Relaxed structures: amorphous In45Sn32Ga23 oxide

A learned potential made each cell by melting and quenching, and DFT then relaxed it at 0 K.

A cell of the glass, with its volume free (Ga9In17O63Sn12), relaxed in r2SCAN+rVV10:
101
Lattice="10.904 0 0 0 10.904 0 0 0 10.904" pbc="T T T"
O 2.827 1.917 0.036
In 6.249 5.922 0.147
O 10.788 3.517 0.249
O 7.681 4.171 0.418
In 10.252 9.785 0.372
O 2.45 10.078 0.359
O 10.813 7.703 0.611
In 7.091 9.843 0.604
Sn 3.781 3.54 0.765
O 7.452 1.305 1.006
In 3.93 0.377 1.052
O 10.505 1.017 1.147
Sn 1.021 4.879 1.305
In 1.93 8.302 1.374
In 9.149 2.876 1.588
O 4.828 5.163 1.601
In 9.169 7.005 1.641
O 4.861 2.181 1.783
O 8.684 9.252 1.809
O 7.306 6.334 1.902
O 2.28 3.619 2.233
O 10.212 5.017 2.338
O 1.97 6.383 2.263
O 0.554 9.716 2.36
O 3.85 8.173 2.528
O 5.457 10.463 2.486
Sn 0.59 0.81 2.934
O 2.536 0.924 2.91
Sn 6.43 1.386 2.862
O 7.602 3.035 3.118
Sn 3.855 6.215 3.126
In 6.86 4.935 3.33
O 10.387 2.55 3.409
O 9.562 7.192 3.671
In 9.936 9.201 3.756
Ga 4.59 9.36 3.752
In 3.192 2.615 3.938
O 5.695 6.457 4.078
O 4.128 4.459 4.197
O 7.616 0.447 4.271
O 5.108 1.787 4.361
In 10.531 4.684 4.467
O 10.518 0.18 4.598
O 8.33 5.121 4.851
O 3.163 9.828 4.905
O 3.013 6.752 4.972
In 9.127 1.717 5.119
O 5.706 8.818 5.138
O 1.702 4.213 5.212
O 0.486 8.567 5.316
Ga 8.865 6.991 5.396
O 8.726 8.9 5.553
Ga 3.379 5.074 5.846
Ga 5.805 7.09 5.826
O 2.389 1.694 5.904
Ga 5.784 2.165 6.025
In 7.082 10.159 5.965
O 7.521 2.646 6.142
O 10.318 6.054 6.129
Sn 2.261 8.239 6.055
O 10.268 3.221 6.162
Sn 3.333 0.036 6.613
O 5.343 0.457 6.686
O 4.55 3.264 6.738
O 4.779 5.931 6.81
O 7.439 6.805 6.753
In 10.414 9.713 6.786
Sn 1.307 3.107 6.853
In 8.191 4.472 6.888
O 8.983 0.325 7.031
O 1.479 10.19 7.291
O 3.602 8.938 7.465
O 1.608 7.085 7.592
O 2.701 4.568 7.738
Ga 10.678 6.494 7.922
O 6.613 9.489 7.924
O 9.873 8.158 8.16
Sn 4.907 4.443 8.281
O 6.851 4.183 8.522
O 9.253 5.208 8.465
O 0.631 2.707 8.647
In 7.872 8.034 8.609
O 3.599 0.312 8.67
Ga 8.567 0.687 8.787
Ga 5.47 10.739 8.757
O 6.742 1.218 8.887
Sn 2.48 6.112 9.202
Sn 2.322 9.648 9.198
Ga 10.271 3.97 9.383
O 0.532 5.58 9.404
O 9.012 2.368 9.522
O 4.576 5.978 9.535
O 0.481 10.564 9.648
O 8.59 10.134 9.945
Sn 7.025 2.761 10.119
O 5.039 3.331 10.082
O 2.429 7.858 10.143
In 0.911 1.581 10.425
O 7.234 7.678 10.503
O 5.332 10.319 10.589
O 2.486 4.846 10.815

A cell of the glass, with its volume free (Ga9In17O63Sn12), relaxed in r2SCAN+rVV10:
101
Lattice="10.903 0 0 0 10.903 0 0 0 10.903" pbc="T T T"
Ga 8.915 0.365 0.294
O 8.04 7.146 0.333
Sn 4.061 7.667 0.313
O 3.377 3.994 0.557
O 8.741 4.147 0.612
O 1.839 0.944 0.962
Sn 5.404 2.713 1.048
In 7.147 5.46 1.185
Ga 2.315 2.663 1.343
O 5.317 6.548 1.343
O 2.616 6.701 1.314
O 10.539 6.78 1.347
Ga 10.118 3.158 1.404
O 9.466 9.768 1.377
O 6.913 1.602 1.643
O 9.621 1.369 1.772
O 1.338 9.506 1.869
O 4.801 10.302 1.946
O 0.916 3.515 2.112
In 8.859 7.92 2.134
O 3.806 2.053 2.385
In 3.915 5.352 2.362
In 1.141 7.513 2.52
In 2.831 10.87 2.642
O 5.603 4.005 2.651
O 7.896 6.089 3.016
O 7.079 8.783 3.021
In 10.384 10.59 3.081
O 9.524 3.625 3.167
In 7.996 1.972 3.348
O 10.334 8.44 3.685
Sn 5.684 10.096 3.717
O 2.453 4.807 3.832
Ga 0.611 4.087 3.901
O 1.214 0.363 4.037
O 4.623 6.63 3.963
O 3.704 9.75 4.203
O 6.098 1.073 4.312
In 4.87 2.776 4.285
Ga 8.715 4.937 4.333
O 10.546 5.648 4.419
In 6.555 7.18 4.359
O 1.913 7.428 4.522
O 8.97 0.448 4.604
O 7.899 3.324 5.075
O 3.08 2.341 5.313
O 0.243 2.86 5.333
Sn 3.295 6.027 5.306
Sn 10.853 7.503 5.41
O 6.137 9.084 5.426
O 7.928 6.207 5.583
O 4.722 4.433 5.705
Ga 2.81 9.078 5.7
Sn 1.458 1.257 5.809
In 9.181 2.043 6.161
In 7.838 9.94 6.19
O 9.42 8.667 6.416
O 1.116 8.817 6.439
O 3.817 7.684 6.519
O 2.814 10.789 6.578
O 2.282 5.056 6.726
Sn 3.527 3.428 7.003
O 10.551 6.4 7.037
O 10.87 0.553 7.139
O 7.762 0.813 7.204
O 4.723 1.874 7.541
In 8.449 6.72 7.522
In 0.437 4.621 7.639
O 1.747 2.61 7.702
O 9.967 2.979 7.916
O 7.129 8.611 7.88
In 10.807 9.352 8.039
Ga 3.645 0.429 8.124
In 5.125 7.848 8.096
O 7.082 3.383 8.358
O 6.467 6.219 8.388
Sn 6.478 1.42 8.626
O 5.225 10.511 8.618
O 4.084 4.181 8.771
Sn 0.42 1.597 8.919
Ga 5.861 4.632 8.987
O 9.306 5.383 9.04
O 9.412 8.088 9.089
O 2.113 0.424 9.222
O 1.149 5.223 9.545
O 3.746 6.692 9.53
Sn 8.817 3.529 9.598
O 1 8.481 9.692
O 8.188 1.632 9.892
Ga 2.914 5.084 9.922
Sn 7.618 8.481 9.864
O 10.505 10.887 9.936
In 10.654 6.711 10.202
O 5.623 8.407 10.157
O 5.146 1.591 10.308
O 10.723 2.822 10.407
O 7.414 10.288 10.584
O 6.121 4.222 10.783
O 3.367 9.493 10.845
Sn 1.422 10.1 10.799
In 5.303 10.475 10.859

A cell of the glass, with its volume free (Ga9In17O63Sn12), relaxed in r2SCAN+rVV10:
101
Lattice="10.7889 0 0 0 10.7889 0 0 0 10.7889" pbc="T T T"
Sn 8.492 5.5 0.163
In 2.122 9.092 0.244
O 3.551 10.689 0.508
O 4.192 5.879 0.672
Sn 10.351 0 0.831
In 7.386 1.462 0.999
In 2.644 1.807 1.042
O 1.909 3.783 1.203
O 10.212 5.095 1.188
O 6.07 8.127 1.283
O 8.652 7.232 1.378
In 5.372 3.939 1.539
O 6.902 5.387 1.459
In 10.693 7.315 1.514
O 0.576 9.223 1.64
In 5.011 9.819 1.726
O 0.866 1.13 1.96
O 3.214 8.431 2.097
O 1.48 6.202 2.394
O 9.209 0.282 2.484
O 4.149 2.341 2.512
O 6.962 2.831 2.546
Sn 3.513 6.499 2.486
O 6.684 0.113 2.557
Sn 0.617 4.334 2.65
Sn 7.037 7.026 2.672
O 9.962 2.982 3.172
O 4.34 4.813 3.151
Ga 10.52 1.194 3.529
O 4.191 10.442 3.503
O 5.227 7.212 3.594
Ga 7.994 10.256 3.809
O 7.927 8.434 3.866
In 5.5 1.244 3.952
In 8.186 3.825 4.013
Ga 3.615 3.408 4.143
O 1.827 3.679 4.134
O 7.915 5.88 4.124
Ga 3.231 9.023 4.115
O 10.68 5.207 4.465
O 2.799 7.089 4.507
O 1.767 9.973 4.75
O 10.354 7.916 4.903
O 9.371 0.143 5.007
O 0.741 1.534 5.068
O 6.713 0.018 5.239
O 3.852 1.832 5.227
O 6.667 2.729 5.174
Ga 8.567 7.275 5.286
Sn 1.04 6.639 5.364
Ga 2.388 0.794 5.566
In 4.917 6.691 5.584
Sn 0.447 3.481 5.679
O 4.142 4.478 5.736
O 4.27 8.844 5.789
O 9.276 3.213 5.852
In 0.089 9.686 6.031
In 8.158 1.443 6.365
O 6.874 8.054 6.409
Ga 5.947 3.707 6.544
O 6.442 5.472 6.468
O 1.327 5.104 6.685
Ga 6.13 9.778 6.724
O 9 6.505 6.96
O 1.38 7.912 6.989
O 1.864 2.659 7.089
O 1.957 10.677 7.267
Sn 3.107 4.245 7.469
O 3.961 6.728 7.496
Sn 3.187 8.786 7.516
O 9.87 9.089 7.728
O 7.353 0.056 7.778
O 10.098 1.328 7.835
O 7.454 2.991 7.886
Sn 7.156 6.663 7.921
O 4.658 10.245 7.864
O 4.837 3.199 7.963
In 10.364 7.213 8.54
Sn 1.322 1.344 8.652
In 9.075 10.579 8.881
In 9.368 3.061 9.015
O 5.909 7.907 9.047
Ga 6.286 3.502 9.296
O 2.897 5.061 9.254
O 9.981 5.142 9.294
O 6.065 5.357 9.254
O 3.235 8.299 9.503
In 4.742 0.646 9.582
O 3.013 1.827 9.642
Sn 4.38 6.553 9.562
O 8.328 7.038 9.562
O 0.548 2.888 9.669
O 0.858 10.644 10.009
In 1.087 4.842 10.327
O 0.788 7.132 10.336
O 7.913 3.67 10.427
In 7.26 8.676 10.525
O 9.086 1.287 10.555
O 9.186 9.424 10.606
O 5.588 2.479 10.707
O 6.336 10.62 10.687

A cell of the glass, with its volume free (Ga8In16O60Sn12), relaxed in r2SCAN+rVV10:
96
Lattice="10.7987 0 0 0 10.7987 0 0 0 10.7987" pbc="T T T"
Sn 2.551 4.598 0.018
O 8.779 7.065 0.192
O 0.512 4.969 0.315
Sn 6.247 3.278 0.407
O 3.246 0.854 0.892
Sn 4.26 9.964 0.91
O 1.897 2.966 1.114
Ga 8.869 0.979 1.197
O 0.033 0.3 1.394
O 8.287 9.946 1.41
O 0.896 7.78 1.456
O 7.282 2.055 1.591
O 6.322 4.978 1.58
O 3.275 5.406 1.673
Sn 7.869 6.315 1.796
O 6.557 7.801 1.807
In 10.132 9.031 1.832
O 4.899 2.707 2.044
In 0.207 3.922 2.11
O 9.008 4.714 2.143
O 5.672 10.541 2.305
O 3.514 8.848 2.356
Sn 2.919 2.046 2.644
O 9.615 2.11 2.597
In 2.41 7.034 2.739
Sn 4.795 4.729 2.919
Ga 5.911 1.425 3.048
O 9.03 7.442 3.094
Ga 0.223 0.897 3.243
O 2.032 0.288 3.259
In 6.811 9.088 3.385
O 1.026 2.638 3.632
In 8.159 3.376 3.553
O 0.903 5.568 3.554
O 4.284 6.453 3.698
O 10.212 10.105 3.817
O 3.425 3.622 3.858
Sn 3.453 9.868 4.112
O 4.319 1.033 4.208
O 7.336 1.506 4.244
O 6.265 4.074 4.184
Ga 10.146 6.408 4.191
O 5.16 8.92 4.723
O 9.211 4.913 4.85
O 2.512 8.094 4.758
In 1.867 4.196 5.05
Ga 9.56 9.288 5.343
O 7.75 9.352 5.28
O 10.496 7.66 5.505
Sn 4.4 7.137 5.571
O 6.207 6.311 5.776
O 2.753 10.374 5.963
Ga 6.056 4.513 6.071
O 2.147 2.422 6.186
O 3.108 5.645 6.181
In 7.029 1.573 6.278
Sn 3.786 1.213 6.363
In 1.371 8.854 6.43
O 5.101 2.825 6.499
O 7.65 3.593 6.654
O 0.528 4.575 6.672
O 5.593 0.218 6.756
Sn 9.313 4.736 6.849
O 10.416 9.964 6.858
In 6.558 9.195 7.026
O 4.844 8.133 7.306
O 8.604 1.241 7.588
In 1.05 2.668 7.923
In 1.939 5.9 7.877
O 5.431 4.859 7.958
O 8.4 6.031 8.035
O 2.235 8.025 8.042
O 3.484 1.494 8.364
O 9.806 3.578 8.543
Sn 4.566 3.13 8.555
O 7.96 9.38 8.627
Sn 9.632 10.597 8.667
O 2.426 3.986 8.828
O 0.183 6.529 8.797
O 0.589 0.946 8.883
Ga 6.785 5.673 8.885
Ga 8.239 2.515 8.989
In 4.189 7.99 9.246
O 6.34 2.295 9.362
O 6.098 7.077 9.758
In 9.66 5.431 9.899
O 2.861 6.419 9.91
O 7.699 4.34 10.067
In 1.152 7.844 10.111
O 10.618 9.487 10.075
O 8.922 1.212 10.164
O 5.436 9.553 10.213
O 4.472 3.852 10.437
O 2.756 9.31 10.407
In 1.464 0.263 10.629
In 7.321 8.675 10.57

A cell of the glass, with its volume free (Ga9In17O63Sn12), relaxed in r2SCAN+rVV10:
101
Lattice="10.9556 0 0 0 10.9556 0 0 0 10.9556" pbc="T T T"
O 0.431 1.094 0.211
Ga 9.01 3.962 0.192
O 3.151 7.543 0.233
In 4.288 0.932 0.324
In 5.222 7.59 0.294
Ga 2.395 9.209 0.45
O 6.017 2.245 0.566
Sn 5.64 4.238 0.617
O 7.294 8.136 0.575
Sn 1.227 2.924 0.712
O 3.278 2.722 0.867
O 7.582 4.89 1
O 9.838 6.526 1.019
In 10.323 8.572 1
In 9.365 1.057 1.138
O 1.584 5.006 1.052
O 10.338 3.433 1.354
O 5.013 5.91 1.528
O 4.987 9.242 1.619
O 7.38 0.074 1.797
O 2.385 10.17 2.053
Ga 0.476 5.889 2.256
Sn 6.942 9.163 2.331
Sn 8.351 6.332 2.426
O 0.826 7.779 2.35
O 4.532 0.928 2.519
O 8.278 2.384 2.457
O 5.268 3.538 2.634
Sn 6.452 1.713 2.676
O 1.581 2.388 2.714
O 8.898 8.548 2.682
O 10.338 10.868 2.66
Ga 3.49 2.627 2.767
O 6.701 7.314 3.14
Sn 3.969 9.847 3.292
In 1.222 0.501 3.44
O 9.978 5.466 3.367
In 5.539 5.53 3.575
In 9.113 3.674 3.79
O 7.509 4.991 3.847
O 1.604 5.608 3.876
O 5.897 9.926 3.957
In 9.796 9.631 4.27
In 1.343 7.608 4.441
O 3.472 8.208 4.377
O 3.5 2.924 4.59
O 3.195 0.072 4.735
O 6.412 1.735 4.743
O 0.923 9.653 4.78
O 9.293 2.239 5.216
O 4.304 5.655 5.171
O 9.985 7.752 5.245
In 2.513 4.547 5.41
O 8.206 10.322 5.418
O 0.845 1.166 5.489
Ga 6.479 9.7 5.661
In 4.515 1.573 5.77
Sn 7.826 1.241 6.221
Sn 3.997 7.361 6.189
O 5.901 8.096 6.227
Ga 1.799 10.685 6.239
O 2.003 6.901 6.43
O 5.907 0.097 6.812
Sn 10.718 2.244 6.755
O 1.474 3.623 6.974
Sn 9.26 7.523 7.01
O 9.957 4.109 7.058
O 3.171 0.696 7.238
O 4.063 3.486 7.287
O 7.788 6.195 7.338
O 7.058 2.624 7.463
O 9.329 0.954 7.583
O 3.387 8.812 7.579
O 0.787 9.756 7.631
O 4.912 6.279 7.757
Ga 6.432 7.391 7.902
O 8.008 8.739 7.949
In 8.181 4.3 8.107
O 10.704 7.03 8.193
O 0.854 1.491 8.324
Sn 1.563 8.002 8.265
Sn 2.657 2.426 8.363
Ga 4.86 4.615 8.494
In 0.378 4.914 8.537
In 4.531 10.389 8.51
O 1.976 6.22 9.093
O 4.337 1.779 9.326
O 5.734 8.353 9.33
In 0.029 10.891 9.395
In 6.733 1.957 9.475
O 6.447 4.19 9.454
O 9.532 4.803 9.617
O 1.653 3.603 9.74
O 6.205 10.95 9.754
In 7.584 9.442 9.908
O 4.197 4.913 10.231
O 0.888 8.959 10.295
O 3.349 10.346 10.29
O 8.583 2.239 10.452
O 9.412 10.122 10.687
Ga 2.652 5.8 10.761
